Relaxed structures from a DFT study of Al on Ga's site at the threading screw (c-type) dislocation in GaN (P63mc)

They can include metastable forms and reference structures, such as a clean host or a free molecule. Learned potentials proposed many of the starting structures, and made any amorphous part.

Carriers that the clean core traps (336 Ga and 336 N atoms, charge +1, net moment 1 μB), relaxed in r2SCAN:
672
Lattice="17.5781 -19.2567 2.5678 20.6375 19.2567 -2.5087 0 0 10.3674" pbc="T T T"
N 15.379 13.302 -1.386
N 16.966 10.536 -1.337
N 23.313 10.562 -1.305
N 24.895 13.329 -1.292
N 20.139 10.553 -1.243
N 18.545 13.315 -1.186
N 21.721 13.324 -1.16
N 23.291 16.093 -0.988
Ga 13.751 8.7 -0.915
Ga 26.521 8.728 -0.892
N 20.113 16.085 -0.944
Ga 15.347 11.452 -0.797
Ga 15.347 5.952 -0.659
Ga 24.921 5.987 -0.681
Ga 16.942 8.704 -0.683
Ga 23.329 8.727 -0.67
Ga 24.925 11.475 -0.734
Ga 20.136 8.718 -0.599
Ga 18.536 11.46 -0.617
Ga 21.731 11.47 -0.598
Ga 16.934 14.208 -0.568
Ga 18.542 5.964 -0.511
Ga 21.732 5.979 -0.515
Ga 20.126 14.212 -0.457
Ga 23.32 14.22 -0.509
Ga 16.955 3.214 -0.329
Ga 20.143 3.225 -0.281
Ga 23.323 3.245 -0.348
N 4.249 3.239 -0.245
Ga 18.515 16.956 -0.235
Ga 21.702 16.964 -0.221
Ga 12.201 0.471 0.013
Ga 15.386 0.468 -0.013
Ga 18.568 0.471 0.001
Ga 21.738 0.483 0.01
Ga 24.88 0.517 -0.014
N 32.809 3.209 0.006
N 7.495 3.227 0.069
N 9.27 0.379 0.241
Ga 2.631 2.288 0.236
Ga 23.382 -2.264 0.382
Ga 5.824 2.286 0.362
Ga 34.459 2.259 0.389
N 28.253 -3.168 0.493
Ga 13.826 -2.284 0.473
N 9.051 5.949 0.507
N 31.23 5.963 0.472
Ga 26.564 -2.24 0.622
N 29.584 3.207 0.643
Ga 31.258 2.249 0.659
N 10.619 8.705 0.698
N 29.656 8.729 0.731
Ga 24.98 -5.017 0.785
N 8.949 -3.147 0.774
N 10.734 3.212 0.819
N 7.429 -5.926 0.916
Ga 12.244 -5.029 0.9
Ga 10.638 -2.258 0.926
Ga 9.046 2.386 0.881
Ga 7.392 5.034 0.878
Ga 32.872 5.018 0.85
N 28.066 5.963 0.926
N 12.221 5.945 0.974
N 13.792 8.698 1.04
Ga 10.65 -7.773 1.136
Ga 26.568 -7.782 1.083
N 26.486 8.73 1.064
Ga 28.15 -5.002 1.193
N 31.377 -3.165 1.158
Ga 8.985 7.781 1.153
N 15.391 11.442 1.156
N 24.9 11.496 1.221
N 5.814 -3.164 1.317
N 26.499 3.172 1.334
Ga 29.713 5.023 1.309
N 15.372 5.921 1.298
N 24.905 5.954 1.274
N 16.964 8.688 1.271
N 23.314 8.721 1.284
N 18.553 11.466 1.336
Ga 29.739 -7.791 1.449
Ga 9.063 -4.99 1.358
N 13.799 3.138 1.437
Ga 10.582 5.03 1.396
N 18.552 5.933 1.444
N 21.731 5.948 1.439
N 20.139 8.707 1.355
N 21.725 11.48 1.356
N 16.975 14.227 1.386
N 23.308 14.253 1.446
Ga 7.477 -7.773 1.494
N 34.516 -3.169 1.525
Ga 12.163 7.789 1.539
Ga 28.115 7.802 1.54
N 20.137 14.237 1.496
Ga 29.733 -2.214 1.55
N 16.972 3.166 1.628
N 23.333 3.183 1.609
Ga 13.757 10.536 1.649
Ga 31.327 -5.039 1.691
N 7.166 -0.372 1.675
N 28.261 0.361 1.71
N 20.154 3.179 1.675
Ga 26.522 10.565 1.712
N 18.545 16.994 1.719
N 21.711 17.002 1.733
Ga 5.875 -5.033 1.783
N 4.164 -0.391 1.812
Ga 28.132 2.302 1.837
Ga 26.53 5.057 1.81
Ga 15.348 7.784 1.84
Ga 24.93 7.81 1.844
Ga 15.37 13.255 1.845
Ga 7.395 -2.259 1.892
N 1.021 -0.409 1.857
N 32.871 -0.376 1.881
N 36.063 -0.411 1.927
N 15.41 0.396 1.943
N 24.977 0.414 1.949
Ga 13.753 5.03 1.869
Ga 16.951 10.527 1.893
Ga 23.333 10.559 1.924
Ga 24.927 13.317 1.935
N 12.245 0.296 1.969
N 18.587 0.418 1.957
N 21.774 0.425 1.968
Ga 18.545 7.791 1.995
Ga 21.738 7.805 1.998
Ga 20.14 10.547 1.987
Ga 18.542 13.287 2.043
N 29.534 -0.282 2.055
Ga 12.227 2.229 2.054
Ga 16.951 5.042 2.095
Ga 23.337 5.06 2.079
Ga 21.732 13.301 2.069
Ga 4.245 -2.282 2.191
Ga 32.902 -2.296 2.163
N 2.619 2.35 2.192
Ga 20.145 5.052 2.159
Ga 23.319 16.056 2.239
N 15.395 -16.032 2.308
N 18.609 -16.024 2.253
N 17.015 -2.336 2.272
N 20.208 -2.326 2.258
N 23.413 -2.322 2.341
Ga 8.799 0.346 2.32
Ga 15.382 2.289 2.314
Ga 24.938 2.315 2.277
N 34.443 2.34 2.349
N 5.806 2.377 2.312
Ga 20.126 16.041 2.284
N 13.835 -2.36 2.425
Ga 18.564 2.3 2.393
Ga 21.751 2.309 2.392
N 17 -13.291 2.502
N 20.212 -13.286 2.512
N 18.613 -5.071 2.481
N 21.812 -5.063 2.532
N 18.608 -10.55 2.604
N 17.01 -7.814 2.626
N 20.213 -7.807 2.614
N 15.417 -5.08 2.577
N 26.646 -2.337 2.601
Ga 2.598 0.461 2.594
Ga 5.712 0.472 2.593
N 31.232 2.416 2.647
N 13.789 -13.294 2.653
N 23.426 -13.29 2.695
N 15.402 -10.554 2.681
N 21.816 -10.546 2.684
N 25.011 -5.049 2.741
Ga 13.847 -0.46 2.745
Ga 17.005 -0.454 2.694
Ga 20.181 -0.446 2.698
Ga 23.367 -0.433 2.726
Ga 26.567 -0.428 2.749
Ga 34.481 0.44 2.696
Ga 31.365 0.54 2.7
Ga 37.653 0.452 2.671
Ga 17.015 -16.975 2.805
N 13.811 -7.816 2.789
N 23.414 -7.8 2.756
N 8.966 2.259 2.845
N 7.425 5.055 2.832
N 32.847 5.075 2.806
N 25.017 -10.55 2.918
N 12.199 -10.54 2.906
N 12.23 -5.089 2.852
N 10.679 -2.408 2.889
N 26.603 -7.797 3.039
Ga 18.616 -3.202 2.973
Ga 21.802 -3.19 3.012
Ga 4.2 3.213 2.981
Ga 15.417 -14.229 3.126
Ga 18.607 -14.222 3.061
N 10.609 -7.772 3.093
Ga 15.444 -3.211 3.059
Ga 10.736 -0.527 3.09
N 9.032 7.767 3.111
Ga 21.792 -14.22 3.15
Ga 17.016 -11.472 3.235
Ga 20.202 -11.465 3.24
Ga 17.027 -5.962 3.198
Ga 20.208 -5.952 3.179
N 28.202 -5.06 3.152
Ga 24.999 -3.167 3.19
Ga 32.878 3.198 3.229
Ga 15.43 -8.721 3.337
Ga 18.614 -8.713 3.254
Ga 21.797 -8.707 3.322
Ga 23.39 -5.942 3.311
N 9.01 -4.99 3.319
Ga 7.374 3.178 3.281
N 29.634 5.031 3.27
Ga 13.827 -11.472 3.385
Ga 23.384 -11.467 3.404
N 29.786 -7.798 3.406
Ga 13.853 -5.975 3.376
Ga 12.303 -3.241 3.353
N 10.627 4.972 3.358
Ga 24.975 -8.71 3.539
N 7.434 -7.755 3.451
N 29.929 -2.481 3.492
N 12.204 7.754 3.497
N 28.069 7.794 3.497
Ga 12.239 -8.707 3.565
Ga 26.557 -5.951 3.609
N 31.415 -5.086 3.64
N 13.791 10.53 3.605
Ga 10.651 -11.468 3.677
Ga 10.655 -5.936 3.721
N 5.845 -4.98 3.742
Ga 28.19 -3.236 3.717
Ga 8.979 5.928 3.732
Ga 31.291 5.946 3.698
N 26.488 10.564 3.668
N 27.961 2.252 3.791
N 13.796 4.988 3.826
N 26.464 5.04 3.765
N 15.377 7.765 3.795
N 24.897 7.802 3.798
N 16.966 10.536 3.846
N 15.378 13.303 3.797
Ga 9.063 -8.697 3.897
Ga 28.15 -8.713 3.872
N 7.428 -2.17 3.851
Ga 29.635 3.213 3.879
N 18.553 7.78 3.948
Ga 10.573 8.701 3.926
N 20.138 10.553 3.94
N 23.313 10.563 3.878
N 24.895 13.329 3.891
Ga 29.749 -5.971 4.039
Ga 9.076 -3.168 3.978
N 12.242 2.181 4
Ga 10.573 3.148 4.013
N 16.967 5.012 4.049
N 23.306 5.039 4.032
N 21.725 7.795 3.951
Ga 29.703 8.719 3.958
N 18.544 13.315 3.998
N 21.72 13.325 4.024
Ga 7.477 -5.932 4.143
N 32.982 -2.267 4.111
N 4.253 -2.233 4.147
Ga 29.727 -0.706 4.133
N 20.14 5.027 4.112
N 24.873 2.283 4.228
Ga 12.157 5.936 4.201
Ga 28.107 5.973 4.154
N 20.113 16.085 4.24
N 23.291 16.093 4.196
N 15.383 2.247 4.268
N 18.559 2.265 4.347
N 21.728 2.275 4.345
Ga 13.751 8.7 4.268
Ga 26.521 8.728 4.292
Ga 31.39 -3.309 4.409
Ga 15.346 11.453 4.387
Ga 24.925 11.475 4.45
Ga 5.892 -3.179 4.542
N 2.643 0.501 4.546
N 5.85 0.533 4.527
Ga 15.347 5.952 4.525
Ga 24.921 5.988 4.502
Ga 16.942 8.704 4.5
Ga 23.329 8.727 4.514
N 16.976 -0.49 4.649
N 37.669 0.491 4.625
Ga 26.502 3.256 4.561
Ga 20.135 8.718 4.585
Ga 18.536 11.46 4.566
Ga 21.731 11.47 4.586
Ga 16.933 14.209 4.616
N 13.772 -0.506 4.702
N 20.158 -0.482 4.652
N 23.315 -0.478 4.679
N 26.407 -0.471 4.711
N 31.297 0.405 4.663
N 34.487 0.48 4.65
Ga 13.749 3.204 4.66
Ga 18.542 5.964 4.673
Ga 21.732 5.979 4.669
Ga 20.126 14.212 4.726
Ga 23.32 14.221 4.675
N 17.005 -16.918 4.762
Ga 34.522 -3.231 4.752
Ga 23.322 3.245 4.836
N 18.6 -3.227 4.928
Ga 7.498 -0.412 4.913
Ga 28.006 0.525 4.911
N 4.249 3.239 4.938
Ga 16.955 3.214 4.854
Ga 20.143 3.226 4.903
Ga 18.515 16.956 4.949
N 18.605 -14.176 5.015
N 15.392 -3.232 5.016
N 21.807 -3.222 4.969
Ga 4.253 -0.452 5.045
Ga 21.701 16.964 4.962
N 15.404 -14.183 5.081
N 21.803 -14.168 5.104
N 20.214 -5.964 5.134
Ga 1.053 -0.462 5.086
Ga 32.89 -0.508 5.092
N 10.46 -0.393 5.073
N 17.006 -11.444 5.189
N 20.21 -11.439 5.193
N 18.611 -8.704 5.207
N 17.006 -5.967 5.153
N 25.02 -3.214 5.151
Ga 36.083 -0.476 5.153
Ga 12.201 0.471 5.197
Ga 15.385 0.468 5.17
Ga 18.567 0.471 5.184
Ga 21.736 0.483 5.194
Ga 24.876 0.518 5.17
N 32.809 3.209 5.19
N 13.804 -11.445 5.339
N 15.405 -8.706 5.291
N 21.817 -8.704 5.276
N 13.796 -5.964 5.333
N 23.422 -5.962 5.267
N 12.167 -3.208 5.316
N 7.495 3.227 5.252
N 23.413 -11.45 5.358
N 9.269 0.381 5.424
Ga 2.631 2.288 5.42
Ga 15.417 -16.061 5.534
Ga 18.601 -16.05 5.481
N 12.199 -8.703 5.521
N 25.018 -8.716 5.496
Ga 17.008 -2.284 5.501
Ga 20.195 -2.279 5.485
Ga 5.824 2.286 5.546
N 10.607 -11.465 5.634
N 26.622 -5.955 5.569
Ga 23.381 -2.264 5.565
Ga 34.459 2.259 5.572
Ga 17.012 -13.303 5.731
Ga 20.194 -13.295 5.741
N 10.59 -5.936 5.68
Ga 18.611 -5.036 5.71
N 28.25 -3.168 5.678
Ga 13.826 -2.284 5.656
N 9.051 5.95 5.691
N 31.23 5.963 5.656
Ga 18.608 -10.545 5.834
N 28.198 -8.726 5.83
Ga 20.205 -7.788 5.844
Ga 15.427 -5.04 5.808
Ga 21.798 -5.029 5.761
Ga 26.562 -2.24 5.804
Ga 31.257 2.245 5.838
N 29.584 3.206 5.827
Ga 13.833 -13.302 5.879
Ga 23.377 -13.302 5.921
Ga 15.424 -10.548 5.911
Ga 21.794 -10.542 5.913
N 9.02 -8.7 5.853
Ga 17.019 -7.792 5.856
N 10.619 8.705 5.882
N 29.656 8.729 5.915
Ga 13.833 -7.793 6.02
Ga 23.391 -7.785 5.984
N 29.791 -5.952 5.996
Ga 24.979 -5.017 5.969
N 8.949 -3.147 5.958
N 10.734 3.212 6.003
Ga 32.872 5.017 6.034
Ga 24.979 -10.552 6.146
Ga 12.239 -10.546 6.133
N 7.429 -5.926 6.1
Ga 12.244 -5.028 6.083
Ga 10.638 -2.257 6.11
Ga 9.046 2.386 6.065
Ga 7.392 5.034 6.062
N 28.066 5.963 6.109
N 12.221 5.945 6.158
N 13.792 8.698 6.224
N 26.486 8.73 6.248
Ga 10.65 -7.773 6.319
Ga 26.567 -7.782 6.267
N 31.373 -3.162 6.343
Ga 8.985 7.781 6.337
N 15.391 11.442 6.34
Ga 28.149 -5.002 6.376
N 24.9 11.496 6.405
Ga 9.063 -4.99 6.542
N 5.813 -3.164 6.501
N 26.497 3.172 6.518
Ga 29.714 5.023 6.493
N 15.372 5.921 6.482
N 24.904 5.954 6.457
N 16.964 8.688 6.454
N 20.138 8.707 6.538
N 23.314 8.721 6.468
N 18.553 11.466 6.52
N 21.725 11.481 6.54
Ga 29.739 -7.79 6.633
N 13.799 3.138 6.621
Ga 10.582 5.03 6.58
N 18.552 5.934 6.628
N 21.73 5.948 6.623
N 16.975 14.227 6.57
N 23.308 14.253 6.63
Ga 7.477 -7.773 6.678
N 34.515 -3.168 6.709
Ga 29.728 -2.211 6.733
Ga 12.163 7.789 6.722
Ga 28.115 7.802 6.724
N 20.137 14.238 6.68
N 16.971 3.166 6.811
N 23.333 3.183 6.793
Ga 13.757 10.536 6.833
Ga 31.325 -5.038 6.874
N 7.166 -0.372 6.859
N 28.254 0.363 6.895
N 20.153 3.179 6.859
Ga 26.522 10.565 6.896
N 18.545 16.994 6.902
N 21.711 17.002 6.917
Ga 5.875 -5.033 6.967
N 1.021 -0.409 7.041
N 4.164 -0.391 6.995
Ga 28.131 2.303 7.017
Ga 26.53 5.057 6.993
Ga 15.348 7.784 7.023
Ga 24.93 7.811 7.027
Ga 15.37 13.255 7.029
Ga 7.395 -2.258 7.076
N 32.87 -0.375 7.064
N 36.063 -0.411 7.111
N 15.409 0.395 7.127
N 18.587 0.418 7.14
N 24.973 0.415 7.134
Ga 13.753 5.03 7.052
Ga 16.951 10.527 7.077
Ga 23.333 10.559 7.108
Ga 24.927 13.317 7.119
N 29.519 -0.279 7.248
N 12.245 0.296 7.153
N 21.773 0.425 7.151
Ga 12.227 2.229 7.237
Ga 18.545 7.791 7.179
Ga 21.738 7.805 7.182
Ga 20.14 10.547 7.171
Ga 18.542 13.287 7.227
Ga 32.901 -2.295 7.346
Ga 16.951 5.042 7.279
Ga 20.145 5.052 7.343
Ga 23.337 5.061 7.263
Ga 21.732 13.301 7.253
N 18.609 -16.024 7.437
Ga 4.245 -2.282 7.375
N 20.208 -2.326 7.442
N 2.619 2.35 7.376
Ga 23.319 16.056 7.422
N 15.395 -16.032 7.492
N 17.015 -2.337 7.456
N 23.413 -2.322 7.525
Ga 8.799 0.346 7.503
Ga 15.382 2.289 7.498
Ga 24.937 2.316 7.46
N 34.443 2.34 7.532
N 5.806 2.377 7.495
Ga 20.126 16.041 7.468
N 13.835 -2.36 7.608
Ga 18.564 2.3 7.577
Ga 21.75 2.309 7.575
N 17 -13.291 7.686
N 20.212 -13.285 7.695
N 18.613 -5.071 7.664
N 21.812 -5.063 7.716
N 13.789 -13.295 7.836
N 18.608 -10.55 7.788
N 17.01 -7.814 7.81
N 20.213 -7.807 7.798
N 15.417 -5.08 7.761
N 26.645 -2.336 7.783
Ga 2.598 0.461 7.777
Ga 5.712 0.472 7.777
N 31.232 2.416 7.829
N 23.426 -13.29 7.878
N 15.402 -10.554 7.865
N 21.816 -10.546 7.868
N 23.414 -7.8 7.939
N 25.011 -5.048 7.925
Ga 13.847 -0.461 7.929
Ga 17.005 -0.454 7.878
Ga 20.181 -0.446 7.882
Ga 23.365 -0.433 7.91
Ga 26.563 -0.427 7.929
Ga 34.481 0.44 7.88
Ga 31.365 0.541 7.883
Ga 37.653 0.452 7.855
Ga 17.015 -16.975 7.989
N 13.811 -7.816 7.973
N 12.23 -5.089 8.036
N 8.966 2.26 8.028
N 7.424 5.055 8.016
N 32.847 5.075 7.989
N 25.017 -10.55 8.102
N 12.199 -10.54 8.089
N 10.679 -2.409 8.073
Ga 18.606 -14.221 8.245
N 26.603 -7.796 8.223
Ga 15.444 -3.211 8.243
Ga 18.615 -3.202 8.157
Ga 21.801 -3.19 8.196
Ga 4.2 3.213 8.165
Ga 15.417 -14.229 8.309
Ga 21.792 -14.219 8.334
N 10.609 -7.772 8.277
N 28.202 -5.059 8.335
Ga 10.735 -0.527 8.274
N 9.032 7.767 8.294
Ga 17.016 -11.472 8.419
Ga 20.202 -11.465 8.423
Ga 18.614 -8.713 8.437
Ga 17.027 -5.962 8.382
Ga 20.208 -5.952 8.363
Ga 24.999 -3.167 8.373
Ga 32.878 3.198 8.412
Ga 15.43 -8.722 8.521
Ga 21.797 -8.707 8.506
Ga 23.39 -5.942 8.494
N 9.01 -4.99 8.503
Ga 12.303 -3.241 8.537
Ga 7.374 3.178 8.465
N 10.627 4.972 8.541
N 29.634 5.031 8.453
Ga 13.827 -11.472 8.568
Ga 23.384 -11.466 8.588
N 7.433 -7.755 8.635
N 29.785 -7.798 8.59
Ga 13.853 -5.975 8.56
Ga 12.239 -8.707 8.749
Ga 24.975 -8.71 8.723
N 29.93 -2.477 8.679
N 12.204 7.754 8.68
N 28.069 7.794 8.681
Ga 26.557 -5.951 8.793
N 31.415 -5.086 8.823
N 13.791 10.53 8.789
Ga 10.651 -11.468 8.861
Ga 10.655 -5.937 8.904
N 5.845 -4.98 8.925
Ga 28.189 -3.235 8.901
N 26.465 5.039 8.949
Ga 8.979 5.928 8.915
Ga 31.291 5.946 8.882
N 26.488 10.564 8.852
N 7.429 -2.171 9.035
N 27.965 2.251 8.974
N 13.796 4.988 9.01
N 15.377 7.765 8.979
N 24.897 7.801 8.982
Ga 9.063 -8.697 9.08
Ga 28.15 -8.713 9.056
Ga 29.638 3.213 9.062
N 18.554 7.78 9.132
N 21.726 7.795 9.135
Ga 10.573 8.701 9.109
Ga 29.703 8.719 9.142
Ga 29.749 -5.97 9.223
Ga 9.076 -3.168 9.162
N 12.242 2.181 9.184
Ga 10.572 3.147 9.196
N 16.967 5.012 9.233
N 23.306 5.039 9.216
Ga 7.477 -5.932 9.327
N 32.983 -2.266 9.294
N 4.253 -2.233 9.331
Ga 29.735 -0.706 9.327
N 20.14 5.027 9.296
Ga 28.107 5.973 9.338
N 24.875 2.283 9.412
Ga 12.157 5.936 9.385
N 15.383 2.247 9.451
N 18.559 2.265 9.531
N 21.728 2.275 9.529
Ga 31.392 -3.31 9.592
Ga 5.892 -3.179 9.726
N 2.643 0.501 9.73
N 5.85 0.532 9.71
Ga 26.503 3.256 9.745
N 16.976 -0.49 9.833
N 20.159 -0.482 9.836
N 31.297 0.407 9.845
N 34.487 0.48 9.834
N 37.669 0.491 9.809
Ga 13.749 3.204 9.843
N 17.005 -16.918 9.945
Ga 34.522 -3.231 9.935
N 13.773 -0.507 9.886
N 23.318 -0.478 9.863
N 26.416 -0.47 9.892
N 18.601 -3.227 10.112
Ga 7.499 -0.412 10.097
Ga 28.006 0.535 10.097
N 18.605 -14.176 10.199
N 15.392 -3.232 10.199
N 21.808 -3.221 10.152
Ga 4.253 -0.452 10.229
N 15.404 -14.183 10.265
N 21.803 -14.168 10.288
N 17.006 -5.967 10.336
N 20.214 -5.964 10.317
N 25.022 -3.213 10.335
Ga 1.053 -0.462 10.27
Ga 32.891 -0.508 10.277
Ga 36.083 -0.476 10.337
N 10.461 -0.395 10.257
N 17.006 -11.444 10.373
N 20.21 -11.438 10.377
N 18.611 -8.704 10.391
N 23.413 -11.45 10.542
N 13.804 -11.445 10.523
N 15.405 -8.706 10.475
N 21.817 -8.704 10.46
N 13.796 -5.964 10.517
N 23.423 -5.961 10.451
N 12.168 -3.208 10.5
Ga 15.417 -16.061 10.718
Ga 18.601 -16.05 10.665
N 12.199 -8.703 10.705
N 25.018 -8.716 10.68
Ga 17.008 -2.284 10.685
Ga 20.195 -2.279 10.669
N 10.607 -11.465 10.818
N 26.622 -5.954 10.752
Ga 17.012 -13.303 10.915
Ga 20.194 -13.295 10.924
N 10.59 -5.936 10.864
Ga 18.611 -5.036 10.894
Ga 21.798 -5.029 10.945
Ga 18.608 -10.545 11.018
N 9.02 -8.7 11.037
N 28.199 -8.726 11.013
Ga 17.019 -7.792 11.04
Ga 20.205 -7.788 11.028
Ga 15.427 -5.04 10.991
Ga 13.833 -13.302 11.063
Ga 23.377 -13.302 11.105
Ga 15.424 -10.548 11.094
Ga 21.794 -10.542 11.097
Ga 13.833 -7.793 11.203
Ga 23.391 -7.785 11.168
N 29.792 -5.952 11.18
Ga 24.979 -10.552 11.33
Ga 12.239 -10.546 11.317
